Relaxed surfaces of ZrIn2 (I41/amd)

Miller indices refer to the conventional cell with roughly a = 4.4 Å, c = 27.4 Å. A slab's termination, or an adsorbate's site, needn't be the most stable one. Unless it was free, the lattice is the bulk crystal's, which may come from another functional.

A (116) slab with H added as an adsorbate (HIn32Zr16), relaxed in r2SCAN with the first 24 atoms held:
49
Lattice="6.2317 0 0 0 16.5724 0 0 0 22.9104" pbc="T T F"
In 6.143 7.389 6.047
In 1.647 15.675 6.047
In 1.494 4.534 6.095
In 3.015 7.355 6.08
In 0.063 12.82 6.095
In 4.775 15.641 6.08
In 3.232 1.944 6.222
In 4.557 10.231 6.222
Zr 0.1 1.752 6.478
Zr 1.458 10.038 6.478
Zr 4.671 4.706 6.582
Zr 3.118 12.992 6.582
Zr 3.163 0.04 8.887
In 4.658 2.765 8.881
In 0.03 5.7 8.889
In 3.084 5.675 8.866
Zr 4.627 8.326 8.887
In 3.132 11.051 8.881
In 1.528 13.986 8.889
In 4.706 13.961 8.866
In 0.034 0.172 8.972
Zr 1.578 2.999 8.991
In 1.524 8.458 8.972
Zr 6.211 11.285 8.991
In 1.542 1.085 11.437
Zr 1.558 6.531 11.422
In 0.021 9.364 11.442
Zr 6.215 14.833 11.417
Zr 4.647 1.228 11.53
In 0.044 3.835 11.5
In 3.116 3.882 11.531
In 4.643 6.774 11.539
Zr 3.159 9.513 11.517
In 1.526 12.13 11.516
In 4.709 12.159 11.542
In 3.139 15.059 11.528
Zr 3.116 13.109 13.826
Zr 4.775 4.834 13.856
Zr 1.479 16.075 13.934
Zr 0.032 7.796 13.972
In 3.107 7.667 14.139
In 4.581 15.864 14.187
In 3.094 2.13 14.32
In 1.646 4.944 14.252
In 4.745 10.49 14.343
In 0.062 13.301 14.315
In 6.216 2.151 14.376
In 1.613 10.477 14.378
H 5.472 6.29 14.97

A (116) slab with H added as an adsorbate (HIn32Zr16), relaxed in r2SCAN with the first 24 atoms held:
49
Lattice="6.2317 0 0 0 16.5724 0 0 0 22.9104" pbc="T T F"
In 6.143 7.389 6.047
In 1.647 15.675 6.047
In 1.494 4.534 6.095
In 3.015 7.355 6.08
In 0.063 12.82 6.095
In 4.775 15.641 6.08
In 3.232 1.944 6.222
In 4.557 10.231 6.222
Zr 0.1 1.752 6.478
Zr 1.458 10.038 6.478
Zr 4.671 4.706 6.582
Zr 3.118 12.992 6.582
Zr 3.163 0.04 8.887
In 4.658 2.765 8.881
In 0.03 5.7 8.889
In 3.084 5.675 8.866
Zr 4.627 8.326 8.887
In 3.132 11.051 8.881
In 1.528 13.986 8.889
In 4.706 13.961 8.866
In 0.034 0.172 8.972
Zr 1.578 2.999 8.991
In 1.524 8.458 8.972
Zr 6.211 11.285 8.991
In 1.526 1.087 11.438
Zr 1.619 6.546 11.439
In 6.23 9.364 11.443
Zr 6.201 14.834 11.412
Zr 4.631 1.22 11.515
In 0.047 3.846 11.508
In 3.097 3.862 11.532
In 4.705 6.76 11.5
In 1.526 12.153 11.487
In 3.127 15.071 11.52
Zr 3.122 9.499 11.576
In 4.699 12.15 11.558
Zr 4.697 4.827 13.804
Zr 3.091 13.151 13.816
Zr 1.455 16.078 13.931
Zr 0.128 7.832 13.995
In 3.268 7.518 14.163
In 4.55 15.891 14.197
In 6.155 2.14 14.344
In 3.036 2.173 14.316
In 1.507 4.955 14.311
In 1.553 10.556 14.276
In 0.031 13.329 14.317
In 4.706 10.493 14.365
H 1.646 7.808 15.278

A (116) slab with N added as an adsorbate (In32NZr16), relaxed in r2SCAN with the first 24 atoms held:
49
Lattice="6.2317 0 0 0 16.5724 0 0 0 22.9104" pbc="T T F"
In 6.143 7.389 6.047
In 1.647 15.675 6.047
In 1.494 4.534 6.095
In 3.015 7.355 6.08
In 0.063 12.82 6.095
In 4.775 15.641 6.08
In 3.232 1.944 6.222
In 4.557 10.231 6.222
Zr 0.1 1.752 6.478
Zr 1.458 10.038 6.478
Zr 4.671 4.706 6.582
Zr 3.118 12.992 6.582
Zr 3.163 0.04 8.887
In 4.658 2.765 8.881
In 0.03 5.7 8.889
In 3.084 5.675 8.866
Zr 4.627 8.326 8.887
In 3.132 11.051 8.881
In 1.528 13.986 8.889
In 4.706 13.961 8.866
In 0.034 0.172 8.972
Zr 1.578 2.999 8.991
In 1.524 8.458 8.972
Zr 6.211 11.285 8.991
Zr 1.594 6.552 11.379
Zr 6.218 14.814 11.408
In 1.522 1.085 11.453
Zr 4.622 1.223 11.525
In 3.135 3.886 11.519
In 0.031 9.34 11.453
Zr 3.162 9.515 11.494
In 1.523 12.11 11.522
In 4.712 12.145 11.544
In 3.138 15.05 11.526
In 0.062 3.847 11.575
In 4.67 6.755 11.564
Zr 3.113 13.09 13.825
Zr 1.471 16.03 13.933
Zr 4.773 4.823 14.021
Zr 0.048 7.711 14.089
In 3.14 7.699 14.051
In 4.578 15.817 14.179
In 6.135 2.021 14.331
In 0.066 13.279 14.306
In 3.029 2.047 14.419
In 1.75 4.972 14.364
In 1.635 10.463 14.429
In 4.764 10.499 14.365
N 6.09 5.927 14.992

A (116) slab with N added as an adsorbate (In32NZr16), relaxed in r2SCAN with the first 24 atoms held:
49
Lattice="6.2317 0 0 0 16.5724 0 0 0 22.9104" pbc="T T F"
In 6.143 7.389 6.047
In 1.647 15.675 6.047
In 1.494 4.534 6.095
In 3.015 7.355 6.08
In 0.063 12.82 6.095
In 4.775 15.641 6.08
In 3.232 1.944 6.222
In 4.557 10.231 6.222
Zr 0.1 1.752 6.478
Zr 1.458 10.038 6.478
Zr 4.671 4.706 6.582
Zr 3.118 12.992 6.582
Zr 3.163 0.04 8.887
In 4.658 2.765 8.881
In 0.03 5.7 8.889
In 3.084 5.675 8.866
Zr 4.627 8.326 8.887
In 3.132 11.051 8.881
In 1.528 13.986 8.889
In 4.706 13.961 8.866
In 0.034 0.172 8.972
Zr 1.578 2.999 8.991
In 1.524 8.458 8.972
Zr 6.211 11.285 8.991
In 1.521 1.097 11.442
Zr 1.567 6.527 11.416
In 0.053 9.354 11.446
Zr 6.209 14.836 11.414
Zr 4.623 1.238 11.532
In 6.231 3.843 11.509
In 3.075 3.86 11.531
In 4.64 6.759 11.503
Zr 3.201 9.507 11.547
In 1.523 12.115 11.528
In 4.704 12.176 11.538
In 3.124 15.071 11.524
Zr 3.092 13.147 13.822
Zr 4.635 4.879 13.939
Zr 1.449 16.091 13.935
Zr 6.096 7.853 14.078
In 1.495 4.868 14.192
In 2.893 7.718 14.206
In 4.55 15.88 14.188
In 4.731 10.612 14.33
In 0.036 13.352 14.317
In 3.015 2.119 14.398
In 6.115 2.12 14.408
In 1.595 10.56 14.523
N 4.762 6.638 14.884
